Relaxed crystal structures

AgRuO3 (R-3c), relaxed in PBE:
{"group": "R-3c", "cell": {"a": 5.293, "c": 32.597}, "sites": [["Ag", "12c", 0, 0, 0.0676], ["Ru", "12c", 0, 0, 0.1681], ["O", "36f", 0.3795, -0.0056, 0.0325]]}

AgFeO2 (Pna21), relaxed in PBE:
{"group": "Pna2_1", "cell": {"a": 5.629, "b": 7.045, "c": 5.682}, "sites": [["Ag", "4a", 0.4453, 0.1395, 0.495], ["Fe", "4a", 0.0709, 0.1238, -0.015], ["O", "4a", 0.0461, 0.0792, 0.3078], ["O", "4a", 0.3904, 0.1612, 0.9058]]}

AgFe2VO6 (Fdd2), relaxed in PBE:
{"group": "Fdd2", "cell": {"a": 7.375, "b": 7.133, "c": 25.177}, "sites": [["V", "8a", 0, 0, 0], ["Fe", "8a", 0, 0, 0.3342], ["Fe", "8a", 0, 0, 0.6669], ["Ag", "8a", 0, 0, 0.1598], ["O", "16b", 0.185, -0.0491, 0.0389], ["O", "16b", 0.4425, -0.2048, 0.1276], ["O", "16b", 0.2917, 0.0585, 0.2087]]}

AgFe2VO6 (C2), relaxed in PBE:
{"group": "I2", "cell": {"a": 15.565, "b": 5.253, "c": 8.395, "beta": 88.69}, "sites": [["V", "4c", 0.0833, 0, 0.1304], ["Fe", "4c", 0.2543, -0.0437, 0.8718], ["Fe", "4c", 0.4173, -0.0068, 0.1171], ["Ag", "4c", 0.4111, 0.4793, 0.8762], ["O", "2a", 0, 0.0953, 0], ["O", "2b", 0.5, 0.8219, 0], ["O", "4c", 0.1632, 0.8638, 0.0219], ["O", "4c", 0.3399, 0.1112, -0.0206], ["O", "4c", 0.1219, 0.261, 0.2254], ["O", "4c", 0.0398, 0.7893, 0.2715], ["O", "4c", 0.2067, 0.1651, 0.724]]}

AgFe2VO6 (I212121), relaxed in PBE:
{"group": "I2_12_12_1", "cell": {"a": 5.127, "b": 5.095, "c": 25.634}, "sites": [["V", "4c", 0, 0.25, 0.0411], ["Fe", "4c", 0, 0.25, 0.3719], ["Fe", "4c", 0, 0.25, 0.7078], ["Ag", "4c", 0, 0.25, 0.2087], ["O", "4b", 0.25, 0.3782, 0], ["O", "8d", 0.8798, 0.4894, 0.079], ["O", "8d", 0.2435, 0.5966, 0.1686], ["O", "4a", 0.3369, 0, 0.25]]}

AgFe2O2(AsO4) (Fdd2), relaxed in PBE:
{"group": "Fdd2", "cell": {"a": 7.479, "b": 7.167, "c": 24.5}, "sites": [["As", "8a", 0, 0, 0], ["Fe", "8a", 0, 0, 0.3328], ["Fe", "8a", 0, 0, 0.6673], ["Ag", "8a", 0, 0, 0.1564], ["O", "16b", 0.1884, -0.0394, 0.0376], ["O", "16b", 0.4396, -0.2018, 0.127], ["O", "16b", 0.2858, 0.0576, 0.2089]]}

AgFe2O2(AsO4) (C2), relaxed in PBE:
{"group": "I2", "cell": {"a": 15.379, "b": 5.221, "c": 8.222, "beta": 90.24}, "sites": [["As", "4c", 0.0827, 0, 0.1212], ["Fe", "4c", 0.2522, -0.011, 0.875], ["Fe", "4c", 0.419, 0.0023, 0.1312], ["Ag", "4c", 0.4065, 0.4993, 0.902], ["O", "2a", 0, 0.1495, 0], ["O", "2b", 0.5, 0.8449, 0], ["O", "4c", 0.1553, 0.8475, 0.0038], ["O", "4c", 0.3365, 0.1378, 0.0009], ["O", "4c", 0.1271, 0.2512, 0.2226], ["O", "4c", 0.0283, 0.7916, 0.2469], ["O", "4c", 0.2045, 0.2085, 0.7281]]}
